Relaxed structures: amorphous Al77B15Y8 oxide

A learned potential made each cell by melting and quenching, and DFT then relaxed it at 0 K.

A cell of the glass, with its volume free (Al31B6O60Y3), relaxed in r2SCAN+rVV10:
100
Lattice="10.3519 0 0 0 10.3519 0 0 0 10.3519" pbc="T T T"
Al 6.998 2.418 0.021
O 2.982 1.723 0.226
O 7.604 0.673 0.297
Al 2.212 3.433 0.296
O 0.269 7.802 0.276
O 5.122 9.879 0.443
Al 9.258 1.262 0.47
Al 0.917 9.433 0.86
O 5.86 6.513 1.007
Al 4.47 1.066 1.104
O 6.725 3.672 1.197
O 3.262 4.596 1.202
Y 3.841 8.194 1.245
O 0.73 3.899 1.272
O 8.135 7.075 1.601
Al 9.8 7.434 1.817
O 9.647 1.497 2.134
O 4.91 2.53 2.143
O 9.838 9.219 2.16
O 2.083 9.472 2.18
B 6.172 3.198 2.342
B 0.373 4.636 2.368
B 3.204 5.146 2.46
O 0.107 5.938 2.487
Al 6.62 6.981 2.533
O 3.031 6.502 2.665
O 4.331 0.265 2.9
O 5.494 8.214 2.986
Al 8.975 0.097 3.108
O 2.139 1.741 3.2
O 7.309 0.01 3.336
Al 0.421 2.101 3.359
Al 3.683 2.631 3.437
O 6.746 3.27 3.533
O 0.307 3.874 3.604
O 3.304 4.341 3.554
Al 2.703 10.264 3.644
Al 5.745 9.778 3.71
O 7.208 6.132 3.933
Al 2.781 6.949 4.388
O 9.901 0.956 4.47
B 8.398 6.336 4.5
O 9.076 7.535 4.518
O 2.804 8.691 4.583
O 4.59 2.265 4.882
Al 6.271 2.841 5.136
Al 0.34 4.907 5.111
O 1.397 6.259 5.213
O 4.329 6.544 5.198
O 8.976 5.32 5.308
O 2.637 0.623 5.428
O 5.497 9.592 5.515
O 0.586 9.279 5.934
O 7.139 1.643 6.027
Al 9.748 0.301 6.094
O 5.993 4.294 6.102
Al 9.738 8.029 6.065
Al 3.418 2.002 6.242
Al 4.406 5.049 6.164
Al 5.019 7.935 6.151
Al 2.343 9.413 6.246
O 0.552 3.593 6.326
O 3.136 3.848 6.324
O 8.585 9.424 6.548
Al 6.054 0.496 6.743
O 6.564 7.409 6.865
B 9.933 2.997 7.088
Y 7.544 5.399 7.145
O 3.539 8.31 7.109
O 10.051 1.59 7.323
O 4.663 1.408 7.411
O 9.26 7.219 7.61
O 4.265 5.81 7.723
O 2.376 2.105 7.769
O 9.067 3.781 7.777
Al 2.077 3.964 7.812
Al 7.65 8.49 7.766
O 1.818 10.176 7.961
Al 2.934 6.885 8.219
O 6.595 9.953 8.152
O 1.462 5.592 8.308
O 1.427 7.957 8.356
Al 1.037 1.309 8.64
Al 3.91 2.057 8.925
B 1.908 9.146 8.851
Al 0.176 6.832 9.026
O 3.327 3.774 9.178
O 6.901 5.32 9.183
O 0.858 3.126 9.274
Al 9.675 4.044 9.505
O 7.483 8.171 9.567
O 9.347 5.715 9.838
O 5.4 2.008 9.898
Y 4.825 5.243 9.898
O 3.551 6.979 9.868
Al 6.616 9.736 9.91
O 0.236 0.46 10.065
O 8.698 2.765 10.118
O 2.359 9.33 10.091
Al 7.553 6.514 10.35

A cell of the glass, with its volume free (Al31B6O60Y3), relaxed in r2SCAN+rVV10:
100
Lattice="10.3655 0 0 0 10.3655 0 0 0 10.3655" pbc="T T T"
O 3.712 8.65 0.063
O 7.985 2.153 0.348
O 9.855 7.988 0.435
B 9.048 1.337 0.488
O 8.865 10.31 0.488
Al 3.522 2.976 0.619
O 6.158 7.555 0.623
O 0.012 1.708 0.699
Al 4.519 6.941 0.746
Al 9.668 6.258 0.824
O 5.694 0.161 1.058
O 2.463 1.625 1.079
Al 6.486 1.741 1.144
O 0.978 5.89 1.104
O 5.177 2.883 1.197
O 1.317 9.743 1.26
O 3.182 4.106 1.936
O 5.249 5.593 1.902
Al 9.939 9.391 1.901
Y 3.561 9.792 1.945
O 8.553 6.111 2.153
O 3.67 7.469 2.247
Al 1.04 1.708 2.341
Al 1.641 4.828 2.286
Al 6.931 5.567 2.43
Al 6.656 9.928 2.442
O 8.142 9.02 2.524
O 7.114 1.279 2.82
O 0.816 3.381 2.839
Al 4.811 3.981 2.769
O 6.735 3.978 3.055
O 10.334 7.958 3.105
O 10.156 0.574 3.169
Al 8.594 7.545 3.3
O 5.255 9.506 3.428
Al 4.677 6.673 3.461
O 6.586 6.921 3.573
O 2.286 1.249 3.828
O 1.691 5.692 3.812
O 4.86 2.491 3.976
Al 6.67 2.504 3.965
Al 1.324 7.387 4.081
O 2.403 8.758 4.089
O 4.478 5.077 4.312
B 9.525 0.955 4.402
O 9.798 2.202 4.938
O 8.661 0.137 5.036
Al 3.611 1.822 4.958
Y 1.051 3.791 5.024
Al 2.078 10.194 4.955
O 8.523 7.418 5.064
Al 4.848 9.2 5.094
O 4.666 7.419 5.162
O 9.372 4.721 5.252
Al 6.745 7.392 5.304
O 3.803 0.15 5.572
O 7.166 2.691 5.592
O 0.839 6.998 5.84
O 6.49 9.067 5.792
Al 9.549 6.309 5.907
Al 4.735 5.548 6.028
O 1.007 10.283 6.217
O 2.777 2.639 6.279
Al 8.863 3.211 6.262
O 6.471 6.072 6.361
Al 7.793 10.045 6.461
O 3.268 5.771 7.101
Al 6.307 2.809 7.185
O 0.175 3.706 7.163
O 5.181 4.268 7.34
Al 1.919 6.918 7.26
O 6.895 0.906 7.411
Al 10.354 0.048 7.54
O 8.936 6.147 7.546
O 9.571 1.678 7.594
O 8.915 9.407 7.639
O 4.872 1.753 7.732
O 7.743 3.747 7.686
B 5.614 0.566 7.801
Al 7.252 5.427 7.83
B 0.228 2.563 7.888
Al 3.048 2.115 8.061
O 2.573 8.276 8.074
O 5.203 9.703 8.084
O 0.732 6.419 8.517
Al 4.056 5.008 8.621
B 9.803 5.937 8.621
O 1.261 2.151 8.675
Al 3.686 9.383 8.826
O 2.951 0.579 9.083
O 6.28 6.06 9.139
O 0.43 9.869 9.161
O 3.475 3.436 9.273
O 7.722 7.962 9.267
Al 9.05 9.073 9.504
O 9.238 5.433 9.73
B 6.74 7.24 9.801
O 3.56 6.09 9.909
Al 1.374 0.764 10.116
Y 1.707 7.677 10.238

A cell of the glass, with its volume free (Al31B6O60Y3), relaxed in r2SCAN+rVV10:
100
Lattice="10.2054 0 0 0 10.2054 0 0 0 10.2054" pbc="T T T"
O 10.002 8.082 0.012
O 10.17 4.144 0.245
B 0.528 2.896 0.631
O 6.688 1.861 0.661
Al 4.829 2.334 0.691
Al 8.59 8.957 0.723
Al 1.343 7.55 0.848
Al 5.612 8.059 0.792
Al 3.208 10.101 0.891
O 1.996 5.837 1.015
O 7.35 7.774 1.174
O 6.975 4.778 1.261
O 4.941 9.619 1.293
O 4.715 6.78 1.525
O 4.135 3.717 1.749
Al 3.621 5.426 1.719
O 1.011 3.104 1.914
Al 0.586 4.907 1.875
O 8.871 10.2 1.939
Al 7.704 1.371 2.051
O 9.572 6.13 2.22
O 2.166 0.173 2.301
O 4.601 1.614 2.452
O 1.29 7.934 2.518
Al 7.873 6.881 2.659
O 8.29 2.778 2.818
Al 7.109 4.035 2.788
B 4.373 2.925 3.043
Al 5.031 10.141 3.026
O 6.849 0.402 3.279
O 3.877 8.724 3.319
O 3.753 5.714 3.466
Al 4.692 7.188 3.494
Y 1.342 1.754 3.636
O 1.287 5.207 3.59
O 6.364 7.763 3.588
O 8.945 8.002 3.637
Al 2.19 9.044 3.599
O 5.635 3.436 3.715
O 7.458 5.481 3.684
Al 0.271 7.011 3.74
Al 8.641 9.716 3.803
O 3.251 2.993 3.96
O 9.779 0.671 4.493
Al 3.09 4.614 4.636
O 5.189 0.132 4.831
B 6.611 0.493 4.846
O 0.314 3.392 4.853
B 0.667 4.768 4.867
O 1.215 8.112 4.92
O 2.529 0 5.068
O 9.848 5.789 5.118
Al 8.143 5.528 5.251
O 4.649 7.348 5.347
O 7.49 9.597 5.254
O 6.901 1.726 5.422
Al 6.373 8.149 5.409
Al 6.01 3.341 5.519
O 1.833 5.007 5.835
O 4.451 4.619 5.868
Y 9.073 2.257 6
O 7.615 4.05 5.96
O 7.29 6.758 6.138
Al 1.446 9.272 6.238
Al 4.079 9.86 6.171
Al 4.274 6.246 6.6
O 5.616 8.942 6.895
O 0.765 0.7 6.985
O 4.034 1.159 7.176
O 5.567 2.901 7.238
O 2.878 9.071 7.325
B 9.879 0.016 7.516
O 10.185 8.849 7.466
B 5.253 1.595 7.57
Al 1.616 5.08 7.616
O 0.393 3.576 7.69
O 8.757 0.683 7.798
Al 7.047 6.335 7.846
O 2.955 6.538 7.807
O 5.408 5.761 7.909
Al 4.65 4.147 8.131
O 6.13 0.853 8.303
O 2.918 3.961 8.267
O 0.18 6.01 8.317
Y 2.047 1.956 8.415
O 7.801 7.826 8.384
Al 6.488 9.176 8.425
Al 9.574 7.56 8.548
Al 3.421 8.063 8.669
Al 9.455 4.324 8.817
O 7.885 5.23 8.869
O 8.23 2.917 9.125
Al 7.627 1.296 9.214
O 5.147 8.237 9.279
O 5.321 3.593 9.643
O 7.597 9.83 9.789
Al 7.037 3.999 9.962
O 3.548 1.331 10.096
O 0.657 1.822 10.062
O 2.566 8.588 10.179

A cell of the glass, with its volume free (Al30B6O60Y4), relaxed in r2SCAN+rVV10:
100
Lattice="10.4156 0 0 0 10.4156 0 0 0 10.4156" pbc="T T T"
O 8.056 0.446 0.08
Al 9.301 4.119 0.307
B 4.727 5.288 0.32
O 7.209 7.627 0.307
O 0.048 0.638 0.513
O 3.137 0.855 0.476
Al 3.76 9.559 0.71
O 2.093 8.746 0.77
Al 0.432 9.269 0.962
Al 7.832 1.903 1.117
O 5.445 9.986 1.169
O 0.31 4.721 1.256
O 5.152 4.819 1.529
B 2.681 7.65 1.523
O 10.048 7.796 1.465
O 4.039 7.87 1.529
O 9.344 2.799 1.642
Al 5.191 3.1 1.585
Al 8.32 7.512 1.61
Al 0.298 6.241 2.149
Al 10.303 1.245 2.193
Al 2.823 1.322 2.165
O 1.979 6.767 2.183
O 6.605 2.386 2.29
O 8.57 0.773 2.529
O 1.345 2.245 2.474
O 8.702 6.057 2.543
O 7.776 8.889 2.663
O 0.55 10.071 2.743
O 4.016 2.469 2.76
Al 0.284 3.722 2.809
O 3.223 10.147 2.875
Y 5.384 8.771 3.084
B 8.244 10.035 3.214
O 6.281 6.682 3.467
O 0.469 5.264 3.71
Al 7.806 6.067 4.042
Al 1.819 9.772 3.979
O 9.885 2.86 4.219
Y 7.683 2.286 4.27
Al 4.211 2.766 4.493
Al 5.03 6.092 4.499
O 4.111 7.578 4.484
O 8.231 10.277 4.549
O 4.323 4.529 4.711
O 1.468 8.271 4.839
O 7.444 4.54 4.941
O 8.609 7.284 5.121
O 2.281 0.277 5.339
O 5.577 1.938 5.276
Y 0.253 6.485 5.448
O 2.895 2.807 5.64
O 6.327 8.847 5.621
Al 8.063 8.884 5.645
Al 2.894 7.697 5.678
Al 10.012 3.118 5.971
O 2.364 6.065 6.029
Al 3.16 4.504 6.182
O 5.672 6.125 6.209
O 8.513 2.218 6.362
Al 6.795 4.782 6.601
O 10.003 4.757 6.607
Al 2.281 1.337 6.679
Al 5.672 7.79 6.818
O 0.82 2.392 6.959
O 9.008 9.68 6.961
Al 5.484 1.758 7.061
O 3.916 8.26 7.12
Al 8.312 0.876 7.431
O 6.119 3.387 7.564
O 0.47 7.784 7.592
O 3.873 1.443 7.783
O 3.485 4.423 7.84
O 6.629 0.661 7.86
O 7.818 5.401 7.866
Al 0.09 9.517 8.016
O 1.416 0.311 8.093
Al 9.588 5.062 8.34
O 6.599 7.785 8.277
B 1.318 7.037 8.379
B 3.499 8.39 8.471
O 9.49 1.045 8.743
Al 0.573 2.105 8.702
O 1.003 5.743 8.727
O 2.463 7.598 8.851
O 9.987 3.534 9.164
Al 2.439 4.644 9.177
Al 6.23 3.679 9.322
Al 7.269 6.448 9.347
O 4.179 9.161 9.349
Al 3.506 1.878 9.489
O 2.048 2.876 9.464
O 5.792 5.378 9.719
O 9.824 9.288 9.682
Y 6.473 9.485 9.743
B 9.39 0.262 9.986
O 8.868 5.716 9.955
O 4.963 2.698 10.199
O 7.602 3.255 10.335
O 3.437 5.375 10.391

A cell of the glass, with its volume free (Al31B6O60Y3), relaxed in r2SCAN+rVV10:
100
Lattice="10.2653 0 0 0 10.2653 0 0 0 10.2653" pbc="T T T"
O 5.745 3.299 0.142
Al 8.996 4.118 0.065
O 4.308 8.158 0.081
O 8.033 9.843 0.109
O 8.239 2.515 0.415
O 0.445 3.953 0.533
O 2.823 3.475 0.6
O 3.585 0.496 0.712
Al 4.39 4.332 0.703
O 6.807 7.765 0.995
O 8.602 5.493 1.074
Y 0.376 6.642 1.254
Al 2.343 1.594 1.376
O 5.585 5.611 1.368
Al 6.789 2.788 1.476
O 10.184 8.846 1.496
Y 5.564 9.632 1.634
Al 7.207 6.217 1.845
B 0.806 3.857 1.927
B 1.134 9.2 2.02
O 1.352 0.279 2.232
O 5.679 1.609 2.248
O 1.995 8.163 2.247
O 1.024 2.596 2.413
O 4.544 3.679 2.489
B 4.577 2.317 2.632
O 0.912 4.985 2.583
O 7.055 3.938 2.768
O 3.356 1.784 2.987
Al 5.437 5.047 3.343
O 3.92 6.042 3.299
O 4.341 8.956 3.337
Al 0.215 1.215 3.373
O 8.744 1.77 3.377
Al 3.243 7.624 3.385
O 6.824 6.339 3.565
O 6.613 9.885 3.742
O 0.161 6.932 3.894
O 9.801 9.879 3.91
Al 8.077 3.32 4.112
Al 8.152 0.271 4.167
Al 2.591 2.696 4.399
O 9.387 4.289 4.463
Al 0.498 5.28 4.525
O 2.121 4.371 4.68
Al 10.06 8.377 4.75
O 1.136 1.707 4.873
Al 5.107 9.474 4.876
O 5.066 4.743 5.086
Al 3.43 5.538 5.138
O 2.782 7.213 5.073
Al 7.137 6.876 5.196
O 6.991 2.78 5.329
O 8.444 8.104 5.441
O 3.823 2.332 5.564
O 5.936 8.092 5.699
O 8.195 0.339 5.936
O 3.507 9.693 5.852
B 0.895 1.792 6.279
O 0.716 8.552 6.266
O 5.736 0.333 6.372
Al 2.485 8.337 6.37
Al 7.08 1.569 6.489
O 0.432 5.568 6.536
Al 7.152 9.211 6.469
Al 4.658 3.709 6.598
O 7.746 5.98 6.563
Al 3.792 0.942 6.848
O 10.245 2.623 6.794
O 3.445 5.04 6.918
O 1.763 1.095 7.084
Y 9.515 7.259 7.376
Al 0.162 4.169 7.538
O 6.064 3.974 7.766
O 4.34 2.348 7.855
O 2.867 7.5 7.873
Al 7.216 5.209 7.993
O 7.691 8.693 7.994
O 7.333 1.783 8.22
Al 2.77 5.661 8.462
O 3.385 0.146 8.607
O 8.928 4.559 8.603
O 1.608 4.097 8.701
Al 1.471 0.595 8.78
Al 5.76 2.453 8.852
O 9.892 0.518 8.985
O 6.737 6.493 9.135
Al 8.308 1.078 9.476
Al 2.705 8.093 9.549
O 4.158 5.457 9.595
O 9.371 7.651 9.612
Al 7.611 8.112 9.649
O 1.394 9.277 9.644
B 4.158 0.46 9.715
O 5.495 0.725 9.68
B 1.718 3.348 9.929
O 1.825 6.555 9.905
O 1.525 1.917 9.963
Al 9.872 9.321 10.072
Al 5.303 6.702 10.2

A cell of the glass, with its volume free (Al31B6O60Y3), relaxed in r2SCAN+rVV10:
100
Lattice="10.381 0 0 0 10.381 0 0 0 10.381" pbc="T T T"
O 8.942 4.872 0.048
Al 10.174 6.156 0.074
O 9.205 1.854 0.174
Al 3.621 3.15 0.423
O 5.154 2.225 0.511
Al 2.671 5.936 0.505
O 8.519 9.444 0.518
O 2.273 0.442 1.12
O 6.256 6.067 1.064
Y 0.581 8.877 1.166
Al 7.639 4.973 1.274
O 2.142 7.403 1.433
O 7.368 3.284 1.523
O 6.165 9.507 1.508
O 9.749 6.887 1.582
Al 8.766 2.215 1.893
O 2.911 2.882 1.972
Al 6.005 2.233 2.154
O 3.269 5.382 2.241
Al 7.926 9.708 2.256
O 7.548 1.09 2.5
Al 2.983 1.205 2.619
O 9.939 3.267 2.611
O 4.789 7.742 2.598
Al 6.375 6.905 2.747
O 4.851 0.981 2.758
Al 3.203 7.029 2.798
Al 4.915 9.522 2.819
O 9.714 9.901 2.78
O 7.776 5.546 2.919
O 7.726 8.075 3.018
O 5.333 3.571 3.236
O 3.02 9.779 3.226
Al 9.179 6.729 3.258
Al 3.483 3.86 3.378
B 9.852 4.055 3.731
O 10.356 5.349 3.791
O 10.32 7.977 4.006
B 9.775 9.26 4.035
O 3.264 2.116 4.254
O 2.673 7.733 4.321
B 2.584 9.122 4.371
O 6.022 6.564 4.549
O 5.302 9.79 4.556
Al 4.788 1.244 4.707
Y 6.84 4.3 4.725
O 2.841 4.847 4.743
O 9.111 3.568 4.799
O 9.174 9.84 5.074
O 8.278 6.459 5.218
O 6.409 1.999 5.262
B 7.052 7.09 5.266
Y 1.133 6.482 5.409
O 2.113 9.754 5.448
B 7.3 1.397 6.168
O 6.96 8.127 6.179
Al 5.635 9.404 6.22
Al 3.512 4.775 6.339
O 4.221 0.822 6.391
O 5.223 4.429 6.373
Al 8.503 9.221 6.541
O 7.021 0.086 6.586
Al 9.293 3.539 6.617
O 8.363 2.004 6.727
O 10.327 5.098 6.715
O 9.896 7.78 6.793
O 7.815 4.592 6.91
Al 8.943 6.195 6.91
Al 2.931 9.927 6.993
O 2.837 6.219 7.055
O 4.339 8.739 7.225
O 2.652 3.526 7.354
Al 3.665 2.059 7.554
Al 6.296 4.122 7.79
O 1.917 8.696 7.88
Al 3.254 7.556 8.067
O 9.109 9.732 8.106
O 2.767 0.738 8.342
O 5.14 2.654 8.254
O 10.185 3.226 8.325
Al 0.189 8.656 8.277
O 8.204 6.802 8.389
Al 1.448 3.878 8.687
O 6.068 5.724 8.656
B 6.949 6.833 8.764
O 7.294 3.273 9.098
O 7.011 0.458 9.458
Al 6.181 1.979 9.492
O 6.323 7.852 9.458
Al 9.016 0.268 9.632
Al 8.957 3.318 9.577
O 3.661 7.094 9.714
O 0.184 7.633 9.663
O 0.441 10.3 9.69
O 2.213 2.679 9.796
Al 1.87 0.917 9.879
O 1.28 5.207 9.951
Al 5.114 6.159 10.092
O 3.994 4.757 10.261
Al 6.814 9.303 10.302
